Relaxed structures from a DFT study of Si substituting for Ti at the (131) twin boundary in C54 TiSi2

They can include metastable forms and reference structures, such as a clean host or a free molecule. Learned potentials proposed many of the starting structures, and made any amorphous part.

A periodic cell (97 Si and 47 Ti atoms), relaxed in r2SCAN with the first 24 atoms held:
144
Lattice="6.2638 7.4844 0 -3.5063 7.4844 0 0 0 27.4326" pbc="T T T"
Ti 1.402 2.964 0.413
Si 0.336 5.353 0.404
Si -0.906 8.06 0.448
Si 3.979 8.061 0.448
Ti 2.78 10.448 0.413
Si 1.715 12.837 0.404
Si 0.205 0.773 0.925
Si 1.583 8.257 0.925
Ti -2.142 5.871 0.962
Ti 2.743 5.87 0.962
Si -1.057 3.393 1.124
Si 0.322 10.877 1.124
Si 1.327 4.375 25.55
Ti 0.109 6.912 25.626
Ti 4.994 6.912 25.626
Si 2.706 11.86 25.55
Si -0.995 9.371 25.68
Si 3.89 9.371 25.68
Si -2.344 6.435 25.895
Si 2.541 6.435 25.895
Si 0.037 1.687 26.008
Si 1.417 9.171 26.008
Ti -1.098 4.062 26.09
Ti 0.281 11.545 26.09
Ti 0.243 6.975 2.623
Ti 5.129 6.972 2.622
Si 1.445 4.504 2.732
Si -0.929 9.433 2.668
Si 3.955 9.431 2.665
Si 2.824 11.986 2.728
Ti 0.142 2.377 3.231
Si -1.005 4.832 3.228
Si 3.881 4.832 3.229
Ti 1.521 9.86 3.231
Si -2.205 7.368 3.294
Si 2.681 7.368 3.293
Ti 2.589 3.521 4.987
Si 1.412 5.997 4.963
Si 0.26 8.524 5.007
Si 5.146 8.523 5.007
Ti 3.969 11 4.984
Si 2.791 13.476 4.958
Ti -1.033 6.389 5.535
Ti 3.855 6.385 5.534
Si -2.185 8.861 5.506
Si 2.698 8.856 5.505
Si 0.147 3.907 5.567
Si 1.526 11.386 5.567
Si -1.127 2.502 7.21
Ti -3.458 7.51 7.248
Si 0.248 9.989 7.218
Si -2.299 5.039 7.287
Si 2.583 5.049 7.29
Ti 1.42 7.522 7.265
Ti 1.314 2.909 7.834
Si 0.14 5.392 7.794
Ti 2.687 10.382 7.828
Si 1.519 12.87 7.793
Si -1.021 7.917 7.867
Si 3.866 7.904 7.855
Si 0.034 1.543 9.544
Ti -1.133 4.032 9.515
Si -2.293 6.507 9.502
Si 2.583 6.527 9.519
Ti 0.238 11.521 9.525
Si 1.413 9.046 9.597
Si 3.85 9.384 10.043
Si 1.304 4.432 10.117
Ti 5.03 6.897 10.142
Si -1.028 9.385 10.087
Si 2.689 11.907 10.111
Ti 0.137 6.911 10.164
Si 0.033 3.089 11.809
Ti -2.246 8.03 11.841
Si 1.378 10.562 11.793
Si -1.147 5.549 11.9
Si 3.738 5.614 11.948
Ti 2.625 8.08 11.869
Si 5.086 8.515 12.191
Si 1.319 5.833 12.283
Si 2.705 13.29 12.289
Ti 2.458 3.435 12.38
Ti 3.817 10.903 12.38
Si 0.181 8.586 12.61
Si 1.067 2.046 14.056
Ti -0.033 4.495 14.109
Si -1.238 6.939 14.074
Si 3.624 6.942 14.131
Si 2.291 9.562 14.09
Ti 1.356 12.046 14.109
Si 2.531 14.224 14.637
Si 1.261 6.532 14.729
Ti 4.863 9.126 14.665
Si 2.451 4.143 14.832
Si 3.796 11.554 14.837
Si 0.019 8.775 15.133
Si -1.195 5.516 16.333
Ti -2.327 7.985 16.33
Si -0.074 2.963 16.414
Si 3.687 5.573 16.389
Ti 2.459 8.007 16.35
Si 1.294 10.512 16.369
Si 3.747 10.144 16.925
Ti 2.616 12.612 16.937
Ti 1.247 5.07 16.975
Si 4.959 7.629 16.995
Si -1.157 10.157 17.024
Si 0.088 7.442 17.213
Si -0.026 1.489 18.685
Ti -1.211 3.953 18.7
Si -2.384 6.438 18.725
Si 2.5 6.452 18.75
Si 1.352 9.012 18.673
Ti 0.17 11.464 18.706
Si 4.95 6.129 19.211
Ti 3.792 8.599 19.242
Si 1.234 3.57 19.31
Si 0.056 6.072 19.287
Ti -1.086 8.579 19.261
Si 2.613 11.082 19.277
Si 2.507 4.987 20.938
Si 3.892 12.468 20.935
Ti 1.333 7.457 20.989
Ti 6.22 7.451 20.982
Si 0.17 9.931 21.02
Si 5.055 9.923 21.015
Si 1.238 2.093 21.526
Si 2.617 9.59 21.509
Ti 1.448 12.075 21.542
Ti 0.069 4.576 21.565
Si -1.108 7.061 21.593
Si 3.777 7.071 21.582
Ti 2.505 3.457 23.245
Si 5.046 8.46 23.245
Ti 3.885 10.94 23.241
Si 1.354 5.944 23.283
Si 0.16 8.461 23.25
Si 2.733 13.427 23.276
Si 0.06 3.067 23.844
Si -1.081 5.582 23.78
Si 3.806 5.586 23.773
Si 1.439 10.557 23.836
Ti -2.278 8.082 23.868
Ti 2.608 8.084 23.864

A periodic cell (96 Si and 48 Ti atoms), relaxed in r2SCAN with the first 24 atoms held:
144
Lattice="6.2638 7.4844 0 -3.5063 7.4844 0 0 0 27.4326" pbc="T T T"
Ti 1.402 2.964 0.413
Si 0.336 5.353 0.404
Si -0.906 8.06 0.448
Si 3.979 8.061 0.448
Ti 2.78 10.448 0.413
Si 1.715 12.837 0.404
Si 0.205 0.773 0.925
Si 1.583 8.257 0.925
Ti -2.142 5.871 0.962
Ti 2.743 5.87 0.962
Si -1.057 3.393 1.124
Si 0.322 10.877 1.124
Si 1.327 4.375 25.55
Ti 0.109 6.912 25.626
Ti 4.994 6.912 25.626
Si 2.706 11.86 25.55
Si -0.995 9.371 25.68
Si 3.89 9.371 25.68
Si -2.344 6.435 25.895
Si 2.541 6.435 25.895
Si 0.037 1.687 26.008
Si 1.417 9.171 26.008
Ti -1.098 4.062 26.09
Ti 0.281 11.545 26.09
Ti 0.226 6.967 2.617
Ti 5.11 6.963 2.612
Si 1.427 4.496 2.725
Si -0.947 9.427 2.659
Si 3.937 9.423 2.656
Si 2.805 11.979 2.719
Ti 0.123 2.366 3.226
Si -1.026 4.822 3.226
Si 3.859 4.822 3.231
Ti 1.502 9.849 3.228
Si -2.227 7.358 3.288
Si 2.661 7.36 3.292
Si 2.752 13.454 4.941
Ti 2.551 3.504 4.979
Si 1.376 5.978 4.954
Si 0.223 8.505 4.994
Si 5.106 8.503 4.989
Ti 3.927 10.979 4.967
Ti -1.071 6.366 5.518
Ti 3.817 6.365 5.535
Si -2.224 8.837 5.492
Si 2.655 8.834 5.503
Si 0.104 3.886 5.555
Si 1.487 11.366 5.565
Ti 6.249 7.481 7.223
Si 0.193 9.968 7.211
Si 5.073 9.954 7.185
Si 2.533 5.025 7.288
Ti 1.363 7.497 7.257
Si 3.91 12.49 7.256
Ti 1.251 2.883 7.802
Si 0.083 5.359 7.776
Si -1.09 7.885 7.84
Ti 2.631 10.35 7.823
Si 1.464 12.838 7.801
Si 3.809 7.879 7.859
Si -0.063 1.521 9.499
Ti -1.212 3.988 9.478
Si -2.386 6.434 9.451
Si 2.514 6.495 9.524
Ti 0.169 11.49 9.53
Si 1.339 9.011 9.581
Si -1.108 9.369 10.045
Si 1.224 4.402 10.112
Ti 0.041 6.863 10.104
Si 3.767 9.347 10.071
Si 2.614 11.845 10.128
Ti 4.96 6.865 10.155
Si -0.059 3.04 11.743
Ti -2.398 7.963 11.673
Si -1.241 5.474 11.82
Si 1.287 10.468 11.812
Si 3.642 5.556 11.92
Ti 2.509 8.024 11.896
Si 1.192 5.857 12.327
Si 4.992 8.484 12.266
Si 2.609 13.242 12.339
Ti 2.368 3.397 12.437
Si 0.013 8.406 12.418
Ti 3.721 10.836 12.438
Si 0.92 1.937 13.905
Si -1.519 7.011 13.893
Ti -0.085 4.459 14.056
Si 3.488 6.979 14.144
Ti 1.284 11.942 14.147
Si 2.252 9.415 14.245
Si 2.327 4.894 14.673
Ti 0.836 7.209 14.659
Si -0.246 9.662 14.659
Si 2.423 14.151 14.733
Ti 4.857 9.111 14.787
Si 3.777 11.54 14.883
Si -1.103 5.626 16.203
Ti -2.26 8.037 16.259
Si 0.009 3.038 16.402
Si 3.759 5.5 16.521
Ti 2.654 8.034 16.522
Si 1.403 10.481 16.493
Ti 1.294 5.136 17.027
Si 5.079 7.627 17.044
Si -1.085 10.215 17.017
Si 3.858 10.204 16.986
Ti 2.703 12.632 16.963
Si 0.197 7.574 17.137
Si 0.045 1.538 18.689
Ti -1.13 4.025 18.713
Si -2.31 6.487 18.729
Si 1.425 9.039 18.711
Ti 0.227 11.476 18.742
Si 2.567 6.48 18.796
Si 5.017 6.134 19.239
Si 0.123 6.165 19.229
Ti -1.024 8.625 19.236
Si 1.291 3.62 19.32
Ti 3.87 8.625 19.261
Si 2.686 11.116 19.294
Si -2.328 5.016 20.95
Si 2.553 5.003 20.971
Ti 1.376 7.47 21.022
Si 0.207 9.946 21.039
Si 5.104 9.953 21.028
Ti 2.756 14.963 20.995
Si 1.277 2.118 21.533
Si 2.654 9.602 21.517
Ti 0.113 4.605 21.563
Si -1.068 7.09 21.581
Si 3.822 7.084 21.591
Ti 1.494 12.087 21.557
Ti 3.907 10.956 23.246
Ti 2.527 3.464 23.26
Si 1.376 5.952 23.301
Si 0.18 8.469 23.264
Si 5.065 8.476 23.251
Si 2.756 13.444 23.284
Si 0.078 3.077 23.842
Si -1.063 5.596 23.776
Si 3.826 5.59 23.777
Si 1.46 10.56 23.838
Ti -2.259 8.091 23.869
Ti 2.627 8.09 23.865

A slab (97 Si and 47 Ti atoms), relaxed in r2SCAN with the first 24 atoms held:
144
Lattice="6.2638 7.4844 0 -3.5063 7.4844 0 0 0 38.73" pbc="T T F"
Si 1.315 4.378 17.936
Si 2.694 11.862 17.936
Ti 0.093 6.913 18.009
Ti 4.978 6.913 18.009
Si -1.007 9.375 18.069
Si 3.877 9.375 18.069
Si -2.359 6.437 18.291
Si 2.526 6.437 18.291
Si 0.026 1.689 18.4
Si 1.405 9.173 18.4
Ti -1.11 4.064 18.481
Ti 0.269 11.548 18.481
Ti 1.395 2.971 20.236
Si 0.334 5.364 20.227
Ti 2.774 10.455 20.236
Si 1.713 12.848 20.227
Si -0.907 8.068 20.274
Si 3.978 8.069 20.274
Si 0.205 0.783 20.758
Ti -2.143 5.876 20.789
Ti 2.742 5.876 20.789
Si 1.584 8.267 20.758
Si -1.062 3.403 20.951
Si 0.317 10.887 20.951
Si 1.093 1.936 6.495
Ti -0.034 4.476 6.539
Si -1.267 6.989 6.534
Si 3.618 6.989 6.534
Si 2.472 9.42 6.495
Ti 1.345 11.96 6.538
Si 1.173 6.691 7.026
Si 2.552 14.176 7.026
Si 2.394 4.011 7.105
Ti 0.053 9.141 7.096
Ti 4.938 9.141 7.096
Si 3.773 11.496 7.105
Si -1.223 5.548 8.695
Si 3.662 5.548 8.695
Si -0.027 2.968 8.813
Ti -2.409 7.976 8.791
Ti 2.476 7.976 8.791
Si 1.352 10.452 8.813
Ti 1.216 5.13 9.306
Si -1.108 10.135 9.293
Si 3.777 10.134 9.293
Ti 2.594 12.614 9.306
Si 0.038 7.598 9.37
Si 4.922 7.598 9.37
Si -0.063 1.495 11.052
Ti -1.227 3.973 11.074
Si -2.404 6.454 11.096
Si 2.482 6.454 11.096
Si 1.316 8.979 11.052
Ti 0.152 11.458 11.074
Si 0.042 6.115 11.611
Si 4.927 6.115 11.611
Ti -1.122 8.591 11.649
Ti 3.763 8.591 11.649
Si 1.215 3.589 11.653
Si 2.594 11.073 11.653
Si 2.49 4.987 13.309
Si 3.869 12.472 13.308
Ti 1.314 7.462 13.361
Ti 6.199 7.462 13.361
Si 0.15 9.936 13.394
Si 5.035 9.936 13.394
Si 1.216 2.11 13.899
Ti 0.051 4.591 13.93
Si 2.595 9.594 13.899
Ti 1.429 12.076 13.931
Si -1.127 7.067 13.966
Si 3.758 7.067 13.966
Ti 2.49 3.461 15.627
Si 0.143 8.467 15.631
Si 5.027 8.467 15.632
Ti 3.869 10.946 15.626
Si 1.339 5.949 15.658
Si 2.718 13.433 15.657
Si 0.044 3.076 16.224
Si -1.095 5.59 16.16
Si 3.79 5.59 16.16
Si 1.423 10.56 16.224
Ti -2.293 8.087 16.256
Ti 2.592 8.087 16.256
Ti 0.248 6.984 22.457
Ti 5.131 6.984 22.454
Si -0.93 9.442 22.498
Si 3.954 9.444 22.5
Si 1.447 4.512 22.565
Si 2.823 11.998 22.565
Ti 0.141 2.383 23.059
Si -1.003 4.839 23.054
Si 3.882 4.843 23.063
Si -2.202 7.374 23.119
Si 2.684 7.378 23.124
Ti 1.519 9.869 23.062
Ti 2.597 3.525 24.827
Si 1.424 5.995 24.787
Si 0.268 8.526 24.84
Si 5.149 8.533 24.843
Ti 3.972 11.014 24.823
Si 2.796 13.48 24.792
Si -2.183 8.858 25.334
Si 2.704 8.871 25.343
Si 0.153 3.906 25.399
Ti -1.023 6.389 25.368
Ti 3.862 6.397 25.385
Si 1.535 11.399 25.419
Si -1.121 2.525 27.062
Si -2.297 5.045 27.127
Si 2.598 5.042 27.123
Ti -3.464 7.522 27.091
Ti 1.438 7.52 27.08
Si 0.274 9.994 27.063
Ti 1.334 2.898 27.643
Si 0.148 5.385 27.61
Si -1.012 7.893 27.659
Si 3.87 7.93 27.69
Ti 2.704 10.395 27.682
Si 1.524 12.871 27.662
Si 0.053 1.606 29.425
Ti -1.119 4.09 29.424
Si -2.289 6.541 29.369
Si 2.615 6.566 29.382
Si 1.439 9.085 29.473
Ti 0.252 11.533 29.454
Si -0.997 9.276 29.776
Si 1.309 4.517 29.881
Ti 0.16 6.904 29.929
Ti 5.046 6.939 29.942
Si 3.891 9.408 29.958
Si 2.695 11.979 30.1
Si -0.056 2.936 31.536
Si 1.44 10.384 31.619
Ti -2.29 8.124 31.669
Ti 2.544 8.072 31.668
Si 2.462 3.422 31.83
Si -1.146 5.654 31.789
Si 3.79 5.8 31.825
Si 1.294 5.876 32.181
Ti 3.87 10.94 32.245
Si 2.672 13.408 32.242
Si 4.974 8.326 32.299
Si 0.113 7.989 32.446

A slab (97 Si and 47 Ti atoms), relaxed in r2SCAN with the first 24 atoms held:
144
Lattice="6.2638 7.4844 0 -3.5063 7.4844 0 0 0 38.73" pbc="T T F"
Si 1.315 4.378 17.936
Si 2.694 11.862 17.936
Ti 0.093 6.913 18.009
Ti 4.978 6.913 18.009
Si -1.007 9.375 18.069
Si 3.877 9.375 18.069
Si -2.359 6.437 18.291
Si 2.526 6.437 18.291
Si 0.026 1.689 18.4
Si 1.405 9.173 18.4
Ti -1.11 4.064 18.481
Ti 0.269 11.548 18.481
Ti 1.395 2.971 20.236
Si 0.334 5.364 20.227
Ti 2.774 10.455 20.236
Si 1.713 12.848 20.227
Si -0.907 8.068 20.274
Si 3.978 8.069 20.274
Si 0.205 0.783 20.758
Ti -2.143 5.876 20.789
Ti 2.742 5.876 20.789
Si 1.584 8.267 20.758
Si -1.062 3.403 20.951
Si 0.317 10.887 20.951
Si 0.911 1.957 6.423
Si 3.601 6.983 6.413
Si -1.364 6.672 6.451
Ti 1.329 12.119 6.477
Ti -0.051 4.423 6.554
Si 1.81 9.616 6.649
Si 2.515 14.303 6.99
Si 2.397 4.05 7.123
Si 1.279 6.421 7.065
Ti 4.752 9.177 7.074
Si -0.383 8.736 7.209
Si 3.751 11.581 7.196
Si 3.652 5.617 8.64
Si -1.215 5.518 8.727
Ti 2.445 8.011 8.713
Si -0.078 2.933 8.794
Ti -2.391 7.951 8.794
Si 1.331 10.519 8.793
Ti 1.217 5.079 9.341
Si 3.734 10.175 9.306
Ti 2.592 12.664 9.324
Si 4.895 7.637 9.361
Si -1.174 10.126 9.362
Si 0.051 7.498 9.512
Si 1.319 9.014 11.003
Ti 0.151 11.461 11.032
Si -0.064 1.482 11.069
Ti -1.223 3.964 11.087
Si -2.409 6.444 11.127
Si 2.48 6.47 11.092
Si 0.047 6.097 11.64
Si 4.92 6.133 11.597
Ti -1.114 8.58 11.644
Ti 3.757 8.606 11.642
Si 1.222 3.573 11.669
Si 2.595 11.086 11.663
Si 2.491 4.991 13.304
Si 3.872 12.475 13.321
Ti 1.316 7.465 13.361
Ti 6.198 7.458 13.369
Si 0.147 9.939 13.386
Si 5.037 9.93 13.404
Si 1.22 2.102 13.902
Ti 0.055 4.587 13.935
Si 2.594 9.603 13.888
Ti 1.428 12.079 13.923
Si -1.125 7.069 13.974
Si 3.755 7.074 13.962
Ti 2.489 3.463 15.622
Si 0.144 8.469 15.63
Si 5.028 8.466 15.631
Ti 3.867 10.944 15.627
Si 1.339 5.95 15.659
Si 2.717 13.429 15.659
Si 0.045 3.073 16.227
Si -1.095 5.585 16.164
Si 3.788 5.59 16.16
Si 1.421 10.561 16.222
Ti -2.293 8.086 16.256
Ti 2.591 8.089 16.253
Ti 0.247 6.984 22.455
Ti 5.131 6.984 22.455
Si -0.931 9.443 22.5
Si 3.954 9.443 22.5
Si 1.446 4.513 22.565
Si 2.825 11.997 22.565
Ti 0.142 2.384 23.061
Si -1.002 4.841 23.062
Si 3.883 4.841 23.062
Si -2.202 7.376 23.123
Si 2.683 7.376 23.123
Ti 1.52 9.868 23.061
Ti 2.593 3.526 24.824
Si 1.421 5.994 24.793
Si 0.265 8.531 24.842
Si 5.15 8.531 24.842
Ti 3.972 11.01 24.824
Si 2.8 13.479 24.792
Si -2.18 8.864 25.34
Si 2.705 8.864 25.34
Si 0.153 3.91 25.412
Ti -1.021 6.394 25.377
Ti 3.864 6.394 25.377
Si 1.531 11.395 25.412
Si -1.116 2.518 27.073
Si -2.293 5.047 27.125
Si 2.592 5.047 27.125
Ti -3.457 7.523 27.082
Ti 1.428 7.523 27.082
Si 0.263 10.002 27.073
Si 0.148 5.389 27.642
Si 1.527 12.873 27.642
Ti 1.328 2.906 27.66
Si -1.017 7.915 27.689
Si 3.868 7.915 27.689
Ti 2.707 10.39 27.66
Si 0.065 1.584 29.442
Ti -1.116 4.066 29.436
Si -2.295 6.534 29.371
Si 2.59 6.534 29.371
Si 1.444 9.068 29.442
Ti 0.263 11.55 29.436
Ti 0.144 6.908 29.94
Ti 5.029 6.908 29.94
Si -0.979 9.385 29.92
Si 3.906 9.385 29.92
Si 1.331 4.484 30.04
Si 2.71 11.968 30.04
Si 0.065 2.947 31.633
Ti -2.28 8.081 31.645
Ti 2.605 8.081 31.645
Si 1.444 10.431 31.633
Si -1.158 5.635 31.718
Si 3.727 5.635 31.718
Ti 2.522 3.412 32.198
Si 1.284 5.927 32.206
Si 0.14 8.349 32.239
Si 5.025 8.349 32.239
Ti 3.901 10.896 32.198
Si 2.663 13.411 32.206
